Relaxed surfaces of YMoB4 (Pbam)

Miller indices refer to the conventional cell with roughly a = 6.0 Å, b = 11.7 Å, c = 3.6 Å. A slab's termination, or an adsorbate's site, needn't be the most stable one. Unless it was free, the lattice is the bulk crystal's, which may come from another functional.

A (110) slab with H added as an adsorbate (64 B, 1 H, 16 Mo and 16 Y atoms), relaxed in r2SCAN+rVV10 with the first 48 atoms held:
97
Lattice="7.2308 0 0 0 13.0891 0 0 0 25.7468" pbc="T T F"
Y 0 7.375 6.402
Y 3.615 7.375 6.402
B 1.808 5.435 6.556
B 5.423 5.435 6.556
B 1.808 3.777 6.911
B 5.423 3.777 6.911
B 1.808 9.236 7.291
B 5.423 9.236 7.291
Mo 0 4.66 7.745
Mo 3.615 4.66 7.745
Y 0 1.555 7.767
Y 3.615 1.555 7.767
B 1.808 10.873 8.016
B 5.423 10.873 8.016
B 1.808 12.664 7.957
B 5.423 12.664 7.957
B 1.808 6.247 8.15
B 5.423 6.247 8.15
B 1.808 7.953 8.485
B 5.423 7.953 8.485
B 1.808 3.332 8.591
B 5.423 3.332 8.591
Mo 0 9.505 8.589
Mo 3.615 9.505 8.589
Mo 0 11.934 9.069
Mo 3.615 11.934 9.069
B 1.808 4.955 9.356
B 5.423 4.955 9.356
B 1.808 0.337 9.54
B 5.423 0.337 9.54
B 1.808 2.079 9.84
B 5.423 2.079 9.84
B 1.808 10.526 9.813
B 5.423 10.526 9.813
Mo 0 3.642 10.059
Mo 3.615 3.642 10.059
B 1.808 8.793 10.136
B 5.423 8.793 10.136
Y 0 6.743 10.156
Y 3.615 6.743 10.156
B 1.808 12.032 10.737
B 5.423 12.032 10.737
B 1.808 4.821 11.087
B 5.423 4.821 11.087
Y 0 0.877 11.503
Y 3.615 0.877 11.503
B 1.808 3.009 11.468
B 5.423 3.009 11.468
Y 0.001 10.185 11.743
Y 3.614 10.185 11.743
B 1.808 8.054 11.776
B 5.423 8.054 11.776
B 1.808 6.237 12.154
B 5.423 6.25 12.159
B 1.808 12.119 12.513
B 5.423 12.119 12.51
B 1.808 2.266 13.11
B 5.423 2.271 13.115
Y 0.001 4.319 13.092
Y 3.615 4.319 13.092
Mo 0.007 7.42 13.182
Mo 3.608 7.42 13.182
B 1.808 0.533 13.433
B 5.423 0.538 13.434
B 1.808 8.984 13.405
B 5.423 8.975 13.403
B 1.808 10.721 13.709
B 5.423 10.721 13.703
B 1.808 6.105 13.884
B 5.423 6.122 13.899
Mo 0 12.207 14.187
Mo 3.615 12.207 14.187
Mo 0.002 1.557 14.66
Mo 3.613 1.557 14.66
B 1.808 7.734 14.653
B 5.423 7.725 14.66
B 1.808 3.107 14.759
B 5.423 3.115 14.772
B 1.808 4.812 15.089
B 5.423 4.832 15.105
B 1.808 0.185 15.238
B 5.423 0.195 15.234
B 1.808 11.478 15.299
B 5.423 11.498 15.278
Mo 0.003 6.39 15.481
Mo 3.612 6.39 15.481
Y 3.635 9.482 15.503
Y 7.211 9.482 15.503
B 1.808 1.829 15.96
B 5.423 1.833 15.964
B 1.808 7.28 16.329
B 5.423 7.452 16.41
B 1.808 5.623 16.672
B 5.423 5.701 16.653
Y 3.617 3.689 16.839
Y 7.23 3.689 16.839
H 5.423 8.409 17.203

A (110) slab with H added as an adsorbate (64 B, 1 H, 16 Mo and 16 Y atoms), relaxed in r2SCAN+rVV10 with the first 48 atoms held:
97
Lattice="7.2308 0 0 0 13.0891 0 0 0 25.7468" pbc="T T F"
Y 0 7.375 6.402
Y 3.615 7.375 6.402
B 1.808 5.435 6.556
B 5.423 5.435 6.556
B 1.808 3.777 6.911
B 5.423 3.777 6.911
B 1.808 9.236 7.291
B 5.423 9.236 7.291
Mo 0 4.66 7.745
Mo 3.615 4.66 7.745
Y 0 1.555 7.767
Y 3.615 1.555 7.767
B 1.808 10.873 8.016
B 5.423 10.873 8.016
B 1.808 12.664 7.957
B 5.423 12.664 7.957
B 1.808 6.247 8.15
B 5.423 6.247 8.15
B 1.808 7.953 8.485
B 5.423 7.953 8.485
B 1.808 3.332 8.591
B 5.423 3.332 8.591
Mo 0 9.505 8.589
Mo 3.615 9.505 8.589
Mo 0 11.934 9.069
Mo 3.615 11.934 9.069
B 1.808 4.955 9.356
B 5.423 4.955 9.356
B 1.808 0.337 9.54
B 5.423 0.337 9.54
B 1.808 2.079 9.84
B 5.423 2.079 9.84
B 1.808 10.526 9.813
B 5.423 10.526 9.813
Mo 0 3.642 10.059
Mo 3.615 3.642 10.059
B 1.808 8.793 10.136
B 5.423 8.793 10.136
Y 0 6.743 10.156
Y 3.615 6.743 10.156
B 1.808 12.032 10.737
B 5.423 12.032 10.737
B 1.808 4.821 11.087
B 5.423 4.821 11.087
Y 0 0.877 11.503
Y 3.615 0.877 11.503
B 1.808 3.009 11.468
B 5.423 3.009 11.468
Y -0.001 10.187 11.741
Y 3.616 10.187 11.741
B 1.808 8.058 11.779
B 5.423 8.054 11.779
B 1.808 6.244 12.16
B 5.423 6.242 12.157
B 1.808 12.117 12.52
B 5.423 12.125 12.503
B 1.808 2.27 13.115
B 5.423 2.276 13.112
Y 0.001 4.323 13.089
Y 3.614 4.323 13.089
Mo 0.003 7.423 13.186
Mo 3.612 7.423 13.186
B 1.808 0.528 13.443
B 5.423 0.545 13.43
B 1.808 8.991 13.414
B 5.423 8.984 13.4
B 1.808 10.732 13.727
B 5.423 10.73 13.704
B 1.808 6.111 13.89
B 5.423 6.109 13.884
Mo 3.634 12.234 14.148
Mo 7.212 12.234 14.148
B 5.423 7.725 14.644
Mo 0 1.567 14.66
Mo 3.616 1.567 14.66
B 1.808 7.734 14.66
B 1.808 3.113 14.759
B 5.423 3.115 14.763
B 1.808 4.821 15.096
B 5.423 4.822 15.097
B 1.808 0.182 15.225
B 5.423 0.189 15.22
B 1.808 11.499 15.322
B 5.423 11.477 15.311
Mo 3.619 6.409 15.498
Mo 7.227 6.409 15.498
Y 3.638 9.509 15.469
Y 7.208 9.509 15.469
B 5.423 1.827 15.95
B 1.808 1.826 15.952
B 1.808 7.27 16.329
B 5.423 7.315 16.339
H 1.808 10.784 16.363
B 1.808 5.622 16.698
B 5.423 5.646 16.691
Y -0.001 3.698 16.845
Y 3.616 3.698 16.845

A (110) slab (64 B, 16 Mo and 16 Y atoms), relaxed in HSE06+D4 with the first 48 atoms held:
96
Lattice="7.2308 0 0 0 13.0891 0 0 0 25.7468" pbc="T T F"
Y 0 7.375 6.402
Y 3.615 7.375 6.402
B 1.808 5.435 6.556
B 5.423 5.435 6.556
B 1.808 3.777 6.911
B 5.423 3.777 6.911
B 1.808 9.236 7.291
B 5.423 9.236 7.291
Mo 0 4.66 7.745
Mo 3.615 4.66 7.745
Y 0 1.555 7.767
Y 3.615 1.555 7.767
B 1.808 10.873 8.016
B 5.423 10.873 8.016
B 1.808 12.664 7.957
B 5.423 12.664 7.957
B 1.808 6.247 8.15
B 5.423 6.247 8.15
B 1.808 7.953 8.485
B 5.423 7.953 8.485
B 1.808 3.332 8.591
B 5.423 3.332 8.591
Mo 0 9.505 8.589
Mo 3.615 9.505 8.589
Mo 0 11.934 9.069
Mo 3.615 11.934 9.069
B 1.808 4.955 9.356
B 5.423 4.955 9.356
B 1.808 0.337 9.54
B 5.423 0.337 9.54
B 1.808 2.079 9.84
B 5.423 2.079 9.84
B 1.808 10.526 9.813
B 5.423 10.526 9.813
Mo 0 3.642 10.059
Mo 3.615 3.642 10.059
B 1.808 8.793 10.136
B 5.423 8.793 10.136
Y 0 6.743 10.156
Y 3.615 6.743 10.156
B 1.808 12.032 10.737
B 5.423 12.032 10.737
B 1.808 4.821 11.087
B 5.423 4.821 11.087
Y 0 0.877 11.503
Y 3.615 0.877 11.503
B 1.808 3.009 11.468
B 5.423 3.009 11.468
Y 0 10.185 11.722
Y 3.615 10.185 11.722
B 1.808 8.051 11.762
B 5.423 8.051 11.762
B 1.808 6.253 12.131
B 5.423 6.253 12.131
B 1.808 12.116 12.488
B 5.423 12.116 12.488
B 1.808 2.266 13.09
B 5.423 2.266 13.09
Y 0 4.327 13.059
Y 3.615 4.327 13.059
Mo 0 7.421 13.154
Mo 3.615 7.421 13.154
B 1.808 0.531 13.404
B 5.423 0.531 13.404
B 1.808 8.977 13.363
B 5.423 8.977 13.363
B 1.808 10.726 13.663
B 5.423 10.726 13.663
B 1.808 6.112 13.844
B 5.423 6.112 13.844
Mo 0 12.226 14.139
Mo 3.615 12.226 14.139
Mo 0 1.552 14.626
Mo 3.615 1.552 14.626
B 1.808 7.726 14.606
B 5.423 7.726 14.606
B 1.808 3.105 14.704
B 5.423 3.105 14.704
B 1.808 4.817 15.035
B 5.423 4.817 15.035
B 1.808 0.179 15.175
B 5.423 0.179 15.175
B 1.808 11.479 15.239
B 5.423 11.479 15.239
Mo 0 6.394 15.426
Mo 3.615 6.394 15.426
Y 0 9.507 15.393
Y 3.615 9.507 15.393
B 1.808 1.818 15.875
B 5.423 1.818 15.875
B 1.808 7.242 16.259
B 5.423 7.242 16.259
B 1.808 5.601 16.625
B 5.423 5.601 16.625
Y 0 3.71 16.769
Y 3.615 3.71 16.769

A (110) slab with H added as an adsorbate (64 B, 1 H, 16 Mo and 16 Y atoms), relaxed in HSE06+D4 with the first 48 atoms held:
97
Lattice="7.2308 0 0 0 13.0891 0 0 0 25.7468" pbc="T T F"
Y 0 7.375 6.402
Y 3.615 7.375 6.402
B 1.808 5.435 6.556
B 5.423 5.435 6.556
B 1.808 3.777 6.911
B 5.423 3.777 6.911
B 1.808 9.236 7.291
B 5.423 9.236 7.291
Mo 0 4.66 7.745
Mo 3.615 4.66 7.745
Y 0 1.555 7.767
Y 3.615 1.555 7.767
B 1.808 10.873 8.016
B 5.423 10.873 8.016
B 1.808 12.664 7.957
B 5.423 12.664 7.957
B 1.808 6.247 8.15
B 5.423 6.247 8.15
B 1.808 7.953 8.485
B 5.423 7.953 8.485
B 1.808 3.332 8.591
B 5.423 3.332 8.591
Mo 0 9.505 8.589
Mo 3.615 9.505 8.589
Mo 0 11.934 9.069
Mo 3.615 11.934 9.069
B 1.808 4.955 9.356
B 5.423 4.955 9.356
B 1.808 0.337 9.54
B 5.423 0.337 9.54
B 1.808 2.079 9.84
B 5.423 2.079 9.84
B 1.808 10.526 9.813
B 5.423 10.526 9.813
Mo 0 3.642 10.059
Mo 3.615 3.642 10.059
B 1.808 8.793 10.136
B 5.423 8.793 10.136
Y 0 6.743 10.156
Y 3.615 6.743 10.156
B 1.808 12.032 10.737
B 5.423 12.032 10.737
B 1.808 4.821 11.087
B 5.423 4.821 11.087
Y 0 0.877 11.503
Y 3.615 0.877 11.503
B 1.808 3.009 11.468
B 5.423 3.009 11.468
Y 0.002 10.186 11.723
Y 3.613 10.186 11.723
B 1.808 8.053 11.759
B 5.423 8.054 11.758
B 1.808 6.251 12.124
B 5.423 6.261 12.129
B 1.808 12.115 12.492
B 5.423 12.117 12.491
B 1.808 2.264 13.091
B 5.423 2.27 13.094
Y 0 4.328 13.061
Y 3.615 4.328 13.061
Mo 0.005 7.423 13.145
Mo 3.61 7.423 13.145
B 1.808 0.528 13.407
B 5.423 0.534 13.407
B 1.808 8.979 13.362
B 5.423 8.97 13.362
B 1.808 10.725 13.667
B 5.423 10.724 13.663
B 1.808 6.113 13.836
B 5.423 6.123 13.847
Mo 0.003 12.217 14.153
Mo 3.612 12.217 14.153
Mo 0.004 1.551 14.631
Mo 3.611 1.551 14.631
B 1.808 7.73 14.599
B 5.423 7.714 14.606
B 1.808 3.105 14.703
B 5.423 3.113 14.714
B 1.808 4.817 15.026
B 5.423 4.838 15.039
B 1.808 0.176 15.189
B 5.423 0.19 15.183
B 5.423 11.508 15.216
B 1.808 11.469 15.252
Mo 3.621 6.389 15.402
Mo 7.225 6.389 15.402
Y 3.634 9.472 15.418
Y 7.213 9.472 15.418
B 1.808 1.824 15.879
B 5.423 1.825 15.875
B 1.808 7.231 16.245
B 5.423 7.427 16.349
B 1.808 5.598 16.606
B 5.423 5.673 16.6
Y 3.625 3.734 16.767
Y 7.221 3.734 16.767
H 5.423 8.377 17.145

A (110) slab with H added as an adsorbate (64 B, 1 H, 16 Mo and 16 Y atoms), relaxed in HSE06+D4 with the first 48 atoms held:
97
Lattice="7.2308 0 0 0 13.0891 0 0 0 25.7468" pbc="T T F"
Y 0 7.375 6.402
Y 3.615 7.375 6.402
B 1.808 5.435 6.556
B 5.423 5.435 6.556
B 1.808 3.777 6.911
B 5.423 3.777 6.911
B 1.808 9.236 7.291
B 5.423 9.236 7.291
Mo 0 4.66 7.745
Mo 3.615 4.66 7.745
Y 0 1.555 7.767
Y 3.615 1.555 7.767
B 1.808 10.873 8.016
B 5.423 10.873 8.016
B 1.808 12.664 7.957
B 5.423 12.664 7.957
B 1.808 6.247 8.15
B 5.423 6.247 8.15
B 1.808 7.953 8.485
B 5.423 7.953 8.485
B 1.808 3.332 8.591
B 5.423 3.332 8.591
Mo 0 9.505 8.589
Mo 3.615 9.505 8.589
Mo 0 11.934 9.069
Mo 3.615 11.934 9.069
B 1.808 4.955 9.356
B 5.423 4.955 9.356
B 1.808 0.337 9.54
B 5.423 0.337 9.54
B 1.808 2.079 9.84
B 5.423 2.079 9.84
B 1.808 10.526 9.813
B 5.423 10.526 9.813
Mo 0 3.642 10.059
Mo 3.615 3.642 10.059
B 1.808 8.793 10.136
B 5.423 8.793 10.136
Y 0 6.743 10.156
Y 3.615 6.743 10.156
B 1.808 12.032 10.737
B 5.423 12.032 10.737
B 1.808 4.821 11.087
B 5.423 4.821 11.087
Y 0 0.877 11.503
Y 3.615 0.877 11.503
B 1.808 3.009 11.468
B 5.423 3.009 11.468
Y 3.617 10.188 11.718
Y 7.23 10.188 11.718
B 1.808 8.055 11.763
B 5.423 8.052 11.763
B 1.808 6.257 12.133
B 5.423 6.252 12.129
B 1.808 12.115 12.495
B 5.423 12.121 12.481
B 1.808 2.268 13.093
B 5.423 2.273 13.091
Y 0.002 4.329 13.06
Y 3.614 4.329 13.06
Mo 0.001 7.422 13.153
Mo 3.614 7.422 13.153
B 1.808 0.522 13.412
B 5.423 0.537 13.4
B 1.808 8.985 13.37
B 5.423 8.978 13.357
B 1.808 10.734 13.685
B 5.423 10.734 13.663
B 1.808 6.117 13.847
B 5.423 6.111 13.838
Mo 3.633 12.244 14.103
Mo 7.213 12.244 14.103
Mo 3.616 1.557 14.621
Mo 7.23 1.557 14.621
B 1.808 7.731 14.611
B 5.423 7.718 14.595
B 1.808 3.107 14.703
B 5.423 3.108 14.707
B 1.808 4.822 15.036
B 5.423 4.823 15.037
B 1.808 0.172 15.171
B 5.423 0.179 15.165
B 1.808 11.49 15.269
B 5.423 11.47 15.263
Mo 3.623 6.401 15.423
Mo 7.224 6.401 15.423
Y 3.644 9.513 15.378
Y 7.202 9.513 15.378
B 1.808 1.818 15.873
B 5.423 1.819 15.874
B 1.808 7.219 16.247
B 5.423 7.275 16.273
H 1.808 10.77 16.306
B 1.808 5.595 16.633
B 5.423 5.621 16.625
Y 3.619 3.709 16.764
Y 7.227 3.709 16.764
